Relaxed structures from a DFT study of a C dangling bond (backed by three Si) near the interface of Al2O3 on 4H-SiC(0001)

They can include metastable forms and reference structures, such as a clean host or a free molecule. Learned potentials proposed many of the starting structures, and made any amorphous part.

A reaction's end (Al50C75H4O81Si75), relaxed in r2SCAN:
285
Lattice="11.0974 0 0 -0.4268 11.0892 0 0.2194 0.2714 24.2736" pbc="T T T"
C 8.197 0.767 0.121
C 10.339 3.101 0.204
C 7.317 3.711 0.196
C 4.299 4.422 0.176
C 6.519 6.624 0.215
C 8.696 8.854 0.249
C 5.6 9.608 0.185
C 0.07 0.046 0.269
C 5.189 1.497 0.311
C 9.536 5.855 0.292
C 3.44 7.501 0.305
C 0.506 8.171 0.306
C 2.603 10.467 0.279
C 2.225 2.327 0.366
C 1.329 5.247 0.436
Si 6.503 0.248 0.807
Si 0.453 1.843 0.82
Si 8.638 2.513 0.772
Si 5.627 3.251 0.84
Si 7.82 5.412 0.839
Si 4.773 6.165 0.761
Si 6.905 8.364 0.79
Si 9.016 10.638 0.847
Si 9.898 7.546 0.901
Si 3.942 9.195 0.908
Si 0.909 9.918 0.919
Si 3.506 1.065 0.976
Si 2.658 4.037 1.006
Si 1.78 6.958 1.018
Si 10.717 4.716 1.099
C 6.486 0.276 2.724
C 0.505 1.773 2.746
C 8.616 2.498 2.718
C 5.62 3.247 2.748
C 4.755 6.205 2.706
C 6.923 8.412 2.709
C 9.037 10.635 2.744
C 3.488 1.039 2.822
C 7.759 5.444 2.76
C 9.912 7.663 2.788
C 3.909 9.187 2.782
C 0.936 9.899 2.788
C 2.639 4.002 2.854
C 10.75 4.711 2.923
C 1.782 6.948 2.862
Si 1.768 0.544 3.413
Si 9.886 1.279 3.378
Si 6.913 2.009 3.361
Si 3.934 2.768 3.436
Si 9.015 4.211 3.429
Si 6.049 4.976 3.373
Si 3.081 5.725 3.447
Si 8.185 7.17 3.384
Si 5.206 7.924 3.361
Si 2.215 8.68 3.443
Si 10.309 9.4 3.396
Si 7.332 10.136 3.372
Si 4.362 10.894 3.414
Si 0.931 3.476 3.463
Si 0.071 6.447 3.482
C 1.774 0.536 5.303
C 9.887 1.279 5.286
C 6.899 2.01 5.274
C 3.921 2.756 5.319
C 0.933 3.482 5.341
C 9.021 4.223 5.319
C 6.04 4.978 5.281
C 3.067 5.717 5.329
C 8.179 7.189 5.286
C 5.193 7.928 5.272
C 2.208 8.674 5.324
C 10.314 9.411 5.292
C 7.325 10.141 5.274
C 4.343 10.889 5.301
C 0.072 6.454 5.351
Si 6.477 0.287 5.913
Si 3.485 1.029 5.928
Si 0.494 1.761 5.939
Si 8.597 2.501 5.924
Si 5.632 3.252 5.918
Si 2.639 3.986 5.948
Si 10.735 4.718 5.947
Si 7.747 5.466 5.921
Si 4.774 6.209 5.931
Si 9.88 7.69 5.931
Si 6.898 8.42 5.914
Si 3.92 9.162 5.931
Si 0.921 9.9 5.933
Si 9.029 10.643 5.911
Si 1.782 6.945 5.955
C 6.462 0.284 7.8
C 3.48 1.031 7.811
C 0.495 1.762 7.823
C 8.589 2.505 7.816
C 5.628 3.257 7.808
C 2.634 3.987 7.831
C 10.735 4.721 7.83
C 7.752 5.475 7.806
C 4.768 6.211 7.821
C 1.777 6.938 7.837
C 9.879 7.695 7.808
C 6.888 8.423 7.806
C 3.908 9.163 7.824
C 0.922 9.893 7.817
C 9.023 10.646 7.8
Si 8.156 0.777 8.439
Si 5.192 1.528 8.428
Si 10.299 2.988 8.441
Si 4.345 4.484 8.448
Si 9.456 5.974 8.447
Si 8.592 8.921 8.44
Si 10.736 11.121 8.438
Si 2.206 2.262 8.453
Si 7.328 3.765 8.457
Si 1.346 5.211 8.464
Si 6.478 6.697 8.46
Si 3.484 7.437 8.462
Si 0.489 8.166 8.454
Si 5.614 9.651 8.462
Si 2.626 10.401 8.454
C 8.128 0.774 10.336
C 5.186 1.543 10.301
C 10.282 2.978 10.323
C 4.339 4.479 10.345
C 9.469 5.992 10.319
C 6.479 6.693 10.347
C 0.494 8.155 10.349
C 8.583 8.93 10.319
C 10.735 11.109 10.322
C 2.207 2.271 10.364
C 7.331 3.787 10.377
C 1.341 5.196 10.368
C 3.469 7.433 10.361
C 5.596 9.647 10.37
C 2.62 10.414 10.36
Si 0.483 1.753 10.911
Si 8.564 2.494 10.9
Si 5.629 3.257 10.932
Si 10.703 4.718 10.946
Si 9.004 10.649 10.91
Si 6.414 0.287 10.984
Si 3.496 1.056 10.963
Si 2.634 3.995 10.954
Si 7.8 5.53 11.037
Si 4.777 6.21 10.957
Si 1.761 6.911 10.97
Si 9.867 7.715 10.963
Si 6.883 8.414 10.998
Si 3.887 9.156 10.964
Si 0.915 9.876 10.952
H 0.506 1.709 12.387
H 4.746 6.183 12.449
O 10.601 4.657 12.531
O 9.071 10.739 12.546
O 6.182 0.348 12.616
O 3.631 1.146 12.643
O 8.439 2.44 12.565
O 5.603 3.186 12.609
O 2.773 4.014 12.638
O 1.832 6.867 12.635
O 9.752 7.896 12.617
O 6.913 8.276 12.597
O 3.756 9.248 12.617
O 0.887 9.688 12.598
O 8.025 5.685 12.672
Al 4.248 10.822 13.479
Al 3.998 2.9 13.576
Al 9.346 4.13 13.649
Al 8.123 7.431 13.555
Al 1.998 8.49 13.676
Al 10.16 9.452 13.683
Al 9.554 1.066 13.751
Al 6.897 2.369 13.754
Al 2.537 5.431 13.933
O 10.309 2.641 14.158
O 10.479 11.143 14.404
O 7.945 1.044 14.607
O 7.722 3.78 14.588
O 8.688 8.925 14.601
O 2.7 10.148 14.595
O 5.109 1.947 14.663
O 3.91 4.399 14.747
O 2.859 7.093 14.736
O 0.457 8.767 14.765
O 2.03 1.707 14.885
Al 1.093 11.078 14.86
O 1.246 4.573 14.968
O 9.744 5.267 15.029
Al 0.694 2.826 15.069
O 5.149 10.427 15.109
O 7.602 6.84 15.228
Al 7.928 5.155 15.703
Al 6.639 11.203 15.761
Al 0.11 5.519 15.973
Al 3.812 9.617 16.051
Al 8.116 8.417 16.198
Al 4.681 1.425 16.287
Al 4.399 4.415 16.44
Al 2.811 7.174 16.494
O 0.945 6.915 16.627
Al 0.357 8.644 16.586
O 0.578 10.687 16.604
O 10.961 2.418 16.662
O 6.189 4.394 16.761
O 4.507 8.008 16.814
O 6.355 1.395 16.901
O 2.294 8.895 16.855
O 7.339 10.048 16.878
O 3.466 11.116 17.015
O 9.679 8.507 17.119
O 3.983 2.807 17.188
O 8.857 5.075 17.29
O 3.21 5.551 17.292
Al 0.238 0.954 17.555
O 0.306 4.742 17.637
Al 6.826 2.964 17.684
O 7.26 7.485 17.686
Al 10.015 3.594 17.766
Al 1.917 10.462 17.847
O 8.507 2.634 18.062
Al 5.6 7.803 18.192
Al 8.588 6.488 18.315
O 1.834 1.094 18.374
Al 1.825 5.197 18.436
Al 3.197 2.169 18.649
O 0.548 9.079 18.617
Al 7.068 10.364 18.645
O 9.658 11.275 18.552
Al 9.858 9.086 18.917
O 5.508 9.508 18.878
O 10.565 2.71 19.304
O 6.123 3.463 19.344
O 2.275 3.597 19.285
Al 9.127 1.501 19.401
O 9.762 7.258 19.377
O 2.661 10.004 19.36
O 7.33 0.848 19.54
O 4.546 1.2 19.492
O 5.323 6.489 19.497
O 8.154 9.36 19.554
O 8.053 5.529 19.701
O 1.659 6.478 19.696
Al 4.272 10.485 19.679
Al 1.767 8.417 19.808
Al 6.409 5.121 19.923
Al 0.882 2.986 20.278
Al 5.901 2.049 20.441
O 3.356 8.139 20.62
Al 9.322 6.298 20.862
O 10.153 9.704 20.93
O 1.458 1.444 21.085
Al 4.411 6.896 21.051
O 9.583 1.154 21.201
O 0.552 4.337 21.309
Al 8.416 9.223 21.338
O 4.485 10.327 21.443
Al 11.126 0.309 21.478
Al 1.512 5.85 21.46
O 1.324 9.043 21.523
O 4.421 2.574 21.593
O 3.419 5.475 21.583
O 8.178 7.452 21.598
O 10.906 6.837 21.729
O 7.177 2.341 21.784
O 6.361 5.155 21.762
O 9.087 4.784 21.947
O 5.662 7.882 21.908
O 7.22 10.391 21.947
Al 2.996 9.332 22.038
Al 2.98 1.478 22.121
Al 10.878 8.582 22.275
Al 8.238 0.963 22.392
Al 7.596 3.966 22.505
Al 5.727 9.61 22.501
Al 3.963 4.088 22.612
Al 6.87 6.789 22.559
Al 10.619 4.784 22.915
O 2.727 10.977 23.024
O 9.307 9.09 23.086
O -0.064 11.187 23.12
O 2.626 2.855 23.172
O 3.409 8.043 23.165
O 1.28 5.473 23.273
H 5.381 1.763 23.491
H 1.158 8.231 23.587

A reaction's end (Al50C75H4O81Si75), relaxed in r2SCAN:
285
Lattice="11.0974 0 0 -0.4268 11.0892 0 0.2194 0.2714 24.2736" pbc="T T T"
C 8.178 0.784 0.112
C 8.943 8.954 0.06
C 10.331 3.101 0.215
C 7.308 3.724 0.197
C 4.279 4.402 0.179
C 6.476 6.6 0.228
C 5.559 9.613 0.177
C 0.094 0.107 0.271
C 5.176 1.491 0.311
C 9.511 5.889 0.311
C 3.445 7.487 0.286
C 0.499 8.152 0.254
C 2.579 10.463 0.263
C 2.219 2.323 0.38
C 1.325 5.226 0.43
Si 6.494 0.26 0.81
Si 8.627 2.527 0.774
Si 5.618 3.246 0.839
Si 4.717 6.128 0.77
Si 9.039 10.709 0.81
Si 0.454 1.862 0.865
Si 7.816 5.415 0.857
Si 1.74 6.978 0.929
Si 9.949 7.561 0.916
Si 6.539 8.267 0.929
Si 3.877 9.194 0.904
Si 0.874 9.879 0.875
Si 3.488 1.058 0.977
Si 2.64 4.028 1.022
Si 10.697 4.734 1.079
C 6.466 0.278 2.722
C 8.599 2.503 2.719
C 5.603 3.246 2.748
C 4.727 6.199 2.713
C 6.888 8.411 2.726
C 9.022 10.639 2.716
C 3.471 1.036 2.823
C 0.491 1.791 2.774
C 7.735 5.444 2.769
C 1.759 6.951 2.816
C 9.87 7.681 2.796
C 3.88 9.187 2.78
C 0.911 9.908 2.768
C 2.623 3.999 2.866
C 10.731 4.72 2.912
Si 1.749 0.544 3.413
Si 9.871 1.286 3.379
Si 6.897 2.014 3.364
Si 3.916 2.766 3.441
Si 9.003 4.215 3.431
Si 6.026 4.971 3.382
Si 3.042 5.729 3.44
Si 8.169 7.16 3.393
Si 5.143 7.915 3.392
Si 2.176 8.678 3.426
Si 10.294 9.411 3.39
Si 7.317 10.156 3.365
Si 4.339 10.895 3.416
Si 0.912 3.489 3.474
Si 0.053 6.458 3.465
C 1.758 0.538 5.304
C 9.869 1.28 5.285
C 6.882 2.011 5.274
C 3.904 2.757 5.322
C 0.914 3.49 5.348
C 9.005 4.226 5.32
C 6.02 4.978 5.285
C 3.044 5.722 5.326
C 0.053 6.46 5.341
C 8.156 7.192 5.287
C 5.171 7.929 5.283
C 2.187 8.675 5.314
C 10.296 9.419 5.287
C 7.31 10.143 5.265
C 4.326 10.889 5.301
Si 6.46 0.288 5.913
Si 3.467 1.03 5.931
Si 0.479 1.765 5.94
Si 8.581 2.504 5.927
Si 5.614 3.252 5.923
Si 10.719 4.725 5.949
Si 7.728 5.467 5.925
Si 4.751 6.205 5.937
Si 9.864 7.696 5.928
Si 6.881 8.423 5.916
Si 3.893 9.167 5.933
Si 0.904 9.904 5.932
Si 9.014 10.646 5.912
Si 2.621 3.99 5.951
Si 1.761 6.949 5.953
C 6.449 0.284 7.798
C 3.466 1.032 7.812
C 0.481 1.764 7.823
C 8.575 2.507 7.816
C 5.614 3.258 7.81
C 2.62 3.99 7.833
C 10.719 4.725 7.83
C 7.737 5.477 7.807
C 4.752 6.212 7.822
C 1.761 6.94 7.834
C 9.864 7.698 7.804
C 6.873 8.425 7.804
C 3.891 9.164 7.823
C 0.907 9.895 7.816
C 9.008 10.648 7.799
Si 8.143 0.779 8.441
Si 5.179 1.53 8.43
Si 10.285 2.992 8.444
Si 9.441 5.977 8.448
Si 8.578 8.924 8.442
Si 10.722 11.122 8.44
Si 2.193 2.264 8.455
Si 7.314 3.767 8.46
Si 4.331 4.484 8.452
Si 1.332 5.213 8.466
Si 6.463 6.699 8.462
Si 3.467 7.439 8.463
Si 0.474 8.168 8.455
Si 5.598 9.652 8.462
Si 2.61 10.403 8.457
C 8.117 0.776 10.337
C 5.176 1.543 10.302
C 10.27 2.98 10.325
C 4.329 4.479 10.346
C 9.457 5.995 10.318
C 6.467 6.695 10.348
C 0.482 8.156 10.348
C 8.572 8.932 10.319
C 10.725 11.109 10.322
C 2.198 2.271 10.364
C 7.32 3.79 10.376
C 1.33 5.197 10.369
C 3.456 7.434 10.359
C 5.585 9.646 10.366
C 2.609 10.415 10.361
Si 0.473 1.754 10.911
Si 8.551 2.498 10.906
Si 5.62 3.258 10.937
Si 10.691 4.722 10.949
Si 8.994 10.651 10.915
Si 6.403 0.285 10.985
Si 3.488 1.057 10.967
Si 2.624 3.995 10.958
Si 7.788 5.533 11.04
Si 4.764 6.211 10.957
Si 1.75 6.912 10.973
Si 9.856 7.717 10.965
Si 6.873 8.416 11.002
Si 3.876 9.156 10.964
Si 0.904 9.875 10.956
H 0.502 1.708 12.386
H 4.733 6.186 12.449
O 10.588 4.672 12.532
O 9.066 10.741 12.548
O 6.174 0.331 12.612
O 3.63 1.146 12.644
O 8.424 2.45 12.567
O 5.6 3.187 12.611
O 2.769 4.013 12.639
O 1.827 6.867 12.635
O 9.746 7.897 12.618
O 6.91 8.281 12.6
O 3.751 9.244 12.616
O 0.882 9.681 12.6
O 8.013 5.692 12.672
Al 4.248 10.817 13.481
Al 3.992 2.894 13.584
Al 8.118 7.436 13.561
Al 9.346 4.136 13.661
Al 1.999 8.487 13.683
Al 10.172 9.445 13.694
Al 9.561 1.063 13.753
Al 6.901 2.388 13.772
Al 2.548 5.433 13.934
O 10.317 2.641 14.135
O 10.494 11.143 14.396
O 7.953 1.048 14.607
O 7.733 3.791 14.606
O 8.697 8.928 14.612
O 2.709 10.158 14.594
O 5.126 1.956 14.663
O 3.923 4.4 14.742
O 2.875 7.095 14.728
O 0.46 8.747 14.773
O 2.042 1.726 14.864
Al 1.108 11.096 14.863
O 1.255 4.581 14.958
O 9.757 5.256 15.047
Al 0.698 2.838 15.051
O 5.157 10.445 15.117
O 7.613 6.839 15.23
Al 7.944 5.164 15.741
Al 6.665 11.199 15.769
Al 0.128 5.52 15.98
Al 3.829 9.623 16.059
Al 8.129 8.41 16.21
Al 4.716 1.413 16.284
Al 4.429 4.414 16.431
Al 2.842 7.176 16.487
O 10.96 2.431 16.632
O 0.979 6.906 16.635
Al 0.373 8.628 16.602
O 0.59 10.693 16.593
O 6.22 4.401 16.767
O 4.535 8.008 16.805
O 2.323 8.897 16.843
O 6.386 1.396 16.903
O 7.357 10.039 16.882
O 3.48 11.121 17.026
O 4.023 2.804 17.174
O 9.689 8.447 17.151
O 8.896 5.123 17.327
O 3.245 5.551 17.277
Al 0.237 0.969 17.532
O 0.338 4.734 17.635
Al 6.839 2.966 17.695
O 7.282 7.485 17.689
Al 10.032 3.607 17.761
Al 1.919 10.454 17.853
O 8.52 2.662 18.078
Al 5.625 7.803 18.188
O 1.841 1.104 18.346
Al 8.678 6.579 18.338
Al 1.862 5.191 18.417
O 9.618 11.27 18.465
Al 3.226 2.153 18.623
O 0.594 9.077 18.568
Al 7.103 10.344 18.66
O 5.522 9.51 18.865
Al 9.91 9.175 18.96
O 10.612 2.666 19.253
O 2.321 3.591 19.252
Al 9.146 1.492 19.389
O 6.163 3.479 19.363
O 2.666 10.022 19.384
O 4.578 1.206 19.478
O 5.346 6.482 19.488
O 9.838 7.315 19.456
O 7.357 0.833 19.555
O 8.161 9.319 19.574
O 8.097 5.628 19.735
O 1.693 6.455 19.689
Al 4.292 10.489 19.667
Al 1.77 8.41 19.816
Al 6.468 5.147 19.917
Al 0.937 2.929 20.213
Al 5.903 2.061 20.451
O 3.39 8.136 20.598
O 10.228 9.86 20.732
Al 9.384 6.33 20.912
O 1.519 1.409 21.013
Al 4.442 6.891 21.04
O 9.609 1.194 21.196
O 0.616 4.25 21.284
Al 8.62 9.248 21.332
Al 1.561 5.779 21.429
O 4.541 10.322 21.431
Al 11.163 0.306 21.481
O 1.344 8.994 21.534
O 4.416 2.558 21.604
O 3.455 5.459 21.574
O 7.18 2.34 21.795
O 6.426 5.178 21.765
O 11.009 6.722 21.774
O 8.314 7.499 21.758
O 9.139 4.755 21.946
O 5.733 7.873 21.859
Al 3.029 9.312 22.024
O 7.343 10.339 22.016
Al 2.952 1.45 22.125
Al 8.267 0.97 22.368
Al 7.628 3.967 22.5
Al 5.792 9.589 22.454
Al 3.94 4.06 22.615
Al 6.92 6.8 22.556
Al 0.138 8.31 22.633
Al 10.7 4.66 22.856
O 9.672 9.252 22.978
O 2.76 10.943 23.013
O 0.471 0.484 23.127
O 3.512 8.032 23.138
O 2.624 2.822 23.188
O 1.339 5.344 23.264
H 5.369 1.758 23.49
H 8.091 8.958 24.141

A reaction's end (Al50C75H4O81Si75), relaxed in r2SCAN:
285
Lattice="11.0974 0 0 -0.4268 11.0892 0 0.2194 0.2714 24.2736" pbc="T T T"
C 8.194 0.768 0.119
C 10.331 3.101 0.204
C 7.308 3.705 0.194
C 4.294 4.421 0.174
C 6.512 6.623 0.211
C 8.674 8.867 0.248
C 5.595 9.613 0.174
C 0.059 0.071 0.267
C 5.187 1.5 0.308
C 9.508 5.84 0.289
C 3.464 7.5 0.278
C 0.474 8.192 0.292
C 2.616 10.478 0.256
C 2.222 2.327 0.362
C 1.324 5.233 0.416
Si 6.499 0.25 0.8
Si 0.448 1.855 0.827
Si 8.631 2.512 0.772
Si 5.619 3.25 0.839
Si 7.795 5.4 0.841
Si 4.772 6.162 0.759
Si 6.882 8.369 0.784
Si 1.79 6.959 0.91
Si 9.774 7.511 0.904
Si 3.941 9.197 0.896
Si 0.924 9.976 0.879
Si 9.008 10.647 0.852
Si 3.506 1.073 0.972
Si 2.655 4.035 1.006
Si 10.71 4.719 1.087
H 0.209 8.251 1.377
C 6.477 0.278 2.72
C 0.497 1.781 2.749
C 8.607 2.501 2.718
C 5.611 3.247 2.746
C 4.745 6.206 2.702
C 6.91 8.415 2.706
C 9.026 10.644 2.745
C 3.48 1.041 2.818
C 7.744 5.443 2.761
C 1.766 6.956 2.798
C 9.878 7.662 2.792
C 3.9 9.191 2.771
C 0.926 9.911 2.765
C 2.631 4.004 2.852
C 10.738 4.713 2.912
Si 1.76 0.551 3.411
Si 9.877 1.286 3.38
Si 6.904 2.011 3.36
Si 3.925 2.771 3.435
Si 9.004 4.213 3.428
Si 6.034 4.976 3.375
Si 3.063 5.735 3.425
Si 8.159 7.169 3.395
Si 5.193 7.927 3.356
Si 2.205 8.681 3.419
Si 10.293 9.412 3.396
Si 7.32 10.14 3.371
Si 4.353 10.897 3.409
Si 0.923 3.482 3.461
Si 0.063 6.448 3.463
C 1.766 0.539 5.3
C 9.879 1.283 5.286
C 6.89 2.013 5.272
C 3.911 2.759 5.317
C 0.923 3.487 5.338
C 9.012 4.226 5.317
C 6.029 4.979 5.281
C 3.053 5.724 5.314
C 0.065 6.458 5.336
C 8.165 7.19 5.291
C 5.183 7.932 5.268
C 2.198 8.675 5.306
C 10.305 9.414 5.287
C 7.316 10.144 5.273
C 4.334 10.891 5.296
Si 6.468 0.289 5.912
Si 3.477 1.032 5.926
Si 0.487 1.765 5.938
Si 8.588 2.504 5.924
Si 5.622 3.254 5.919
Si 2.63 3.992 5.942
Si 10.727 4.722 5.943
Si 7.736 5.467 5.923
Si 4.762 6.212 5.926
Si 1.773 6.949 5.947
Si 9.872 7.691 5.926
Si 6.886 8.424 5.915
Si 3.909 9.165 5.924
Si 0.915 9.902 5.926
Si 9.02 10.647 5.91
C 6.455 0.286 7.799
C 3.473 1.034 7.809
C 0.489 1.764 7.821
C 8.581 2.507 7.815
C 5.621 3.259 7.808
C 2.627 3.992 7.827
C 10.727 4.725 7.826
C 7.744 5.476 7.807
C 4.759 6.213 7.816
C 1.769 6.941 7.829
C 9.872 7.697 7.803
C 6.88 8.425 7.805
C 3.899 9.165 7.818
C 0.915 9.895 7.811
C 9.016 10.648 7.798
Si 8.149 0.779 8.439
Si 5.185 1.531 8.428
Si 10.292 2.991 8.44
Si 4.338 4.486 8.446
Si 9.448 5.976 8.446
Si 8.585 8.923 8.439
Si 10.73 11.123 8.436
Si 2.2 2.265 8.451
Si 7.321 3.767 8.459
Si 1.339 5.214 8.462
Si 6.469 6.699 8.459
Si 3.475 7.44 8.459
Si 0.482 8.168 8.451
Si 5.605 9.653 8.461
Si 2.618 10.403 8.452
C 8.123 0.775 10.336
C 5.181 1.544 10.301
C 10.276 2.979 10.322
C 4.334 4.481 10.344
C 9.463 5.994 10.318
C 6.472 6.695 10.346
C 0.488 8.157 10.346
C 8.578 8.932 10.318
C 10.731 11.11 10.32
C 2.203 2.273 10.362
C 7.325 3.789 10.378
C 1.335 5.198 10.367
C 3.462 7.435 10.358
C 5.59 9.648 10.369
C 2.614 10.415 10.357
Si 0.479 1.755 10.909
Si 8.559 2.496 10.903
Si 5.623 3.258 10.935
Si 10.697 4.72 10.946
Si 9 10.651 10.912
Si 6.409 0.288 10.985
Si 3.492 1.057 10.963
Si 2.629 3.996 10.956
Si 7.793 5.533 11.039
Si 4.77 6.212 10.955
Si 1.756 6.913 10.97
Si 9.862 7.717 10.964
Si 6.879 8.416 10.999
Si 3.881 9.158 10.964
Si 0.91 9.877 10.952
H 0.503 1.709 12.385
H 4.738 6.187 12.447
O 10.592 4.66 12.53
O 9.072 10.739 12.547
O 6.18 0.347 12.616
O 3.627 1.146 12.642
O 8.435 2.439 12.566
O 5.6 3.185 12.611
O 2.771 4.013 12.639
O 1.832 6.869 12.635
O 9.751 7.897 12.618
O 6.914 8.281 12.598
O 3.754 9.251 12.617
O 0.886 9.685 12.598
O 8.016 5.693 12.672
Al 4.25 10.824 13.487
Al 3.994 2.895 13.58
Al 8.12 7.433 13.561
Al 9.349 4.126 13.658
Al 2.003 8.49 13.68
Al 10.166 9.447 13.689
Al 9.557 1.06 13.757
Al 6.898 2.367 13.758
Al 2.541 5.428 13.938
O 10.314 2.636 14.153
O 10.484 11.139 14.407
O 7.948 1.04 14.61
O 7.726 3.778 14.592
O 8.696 8.922 14.611
O 2.708 10.149 14.602
O 5.109 1.937 14.661
O 3.913 4.394 14.749
O 2.864 7.091 14.737
O 0.465 8.768 14.772
O 2.034 1.706 14.883
Al 1.097 11.075 14.87
O 1.249 4.57 14.968
O 9.749 5.26 15.037
Al 0.697 2.822 15.07
O 5.157 10.427 15.118
O 7.607 6.837 15.234
Al 7.93 5.153 15.716
Al 6.651 11.198 15.774
Al 0.116 5.515 15.979
Al 3.821 9.615 16.061
Al 8.129 8.412 16.212
Al 4.692 1.417 16.289
Al 4.408 4.412 16.441
Al 2.821 7.172 16.497
O 0.955 6.911 16.63
Al 0.364 8.639 16.598
O 0.583 10.683 16.612
O 10.962 2.414 16.657
O 6.2 4.394 16.761
O 4.519 8.003 16.816
O 6.365 1.395 16.9
O 2.306 8.893 16.865
O 7.355 10.044 16.892
O 3.475 11.111 17.028
O 9.69 8.488 17.14
O 3.997 2.804 17.184
O 8.867 5.078 17.301
O 3.219 5.548 17.293
Al 0.241 0.954 17.558
O 0.317 4.736 17.64
Al 6.835 2.962 17.685
O 7.274 7.482 17.698
Al 10.022 3.592 17.767
Al 1.92 10.459 17.861
O 8.515 2.63 18.064
Al 5.61 7.795 18.196
Al 8.613 6.495 18.331
O 1.841 1.101 18.367
Al 1.835 5.195 18.44
Al 3.212 2.165 18.645
O 0.566 9.073 18.623
O 9.667 11.266 18.555
Al 7.093 10.342 18.668
O 5.52 9.501 18.88
Al 9.885 9.077 18.957
O 10.579 2.694 19.29
O 6.139 3.459 19.346
O 2.292 3.594 19.28
Al 9.137 1.492 19.4
O 9.797 7.247 19.401
O 2.649 10.029 19.394
O 7.344 0.835 19.545
O 4.56 1.198 19.489
O 5.33 6.476 19.493
O 8.182 9.345 19.585
O 8.068 5.541 19.717
O 1.665 6.474 19.703
Al 4.28 10.478 19.677
Al 1.767 8.415 19.836
Al 6.426 5.12 19.923
Al 0.9 2.963 20.258
Al 5.912 2.043 20.438
O 3.388 8.151 20.589
Al 9.352 6.298 20.888
Al 4.422 6.899 21.047
O 10.206 9.687 20.957
O 1.476 1.427 21.067
O 9.597 1.148 21.197
O 0.56 4.315 21.285
Al 8.485 9.209 21.373
O 4.511 10.331 21.439
Al 11.138 0.283 21.47
Al 1.512 5.839 21.456
O 4.427 2.576 21.588
O 3.424 5.481 21.584
O 8.22 7.441 21.642
O 1.354 8.987 21.573
O 7.183 2.329 21.786
O 6.373 5.148 21.764
O 10.934 6.805 21.782
O 9.1 4.758 21.948
O 5.702 7.879 21.873
Al 3.021 9.327 22.033
O 7.256 10.373 21.958
Al 2.987 1.475 22.105
Al 8.252 0.952 22.383
Al 7.601 3.956 22.501
Al -0.103 8.523 22.486
Al 5.751 9.599 22.483
Al 3.961 4.088 22.605
Al 6.883 6.782 22.553
Al 10.644 4.723 22.882
O 2.747 10.977 23.011
O 3.495 8.043 23.134
O 9.333 9.112 23.107
O -0.051 11.268 23.122
O 2.634 2.842 23.17
O 1.297 5.384 23.261
H 5.377 1.768 23.487
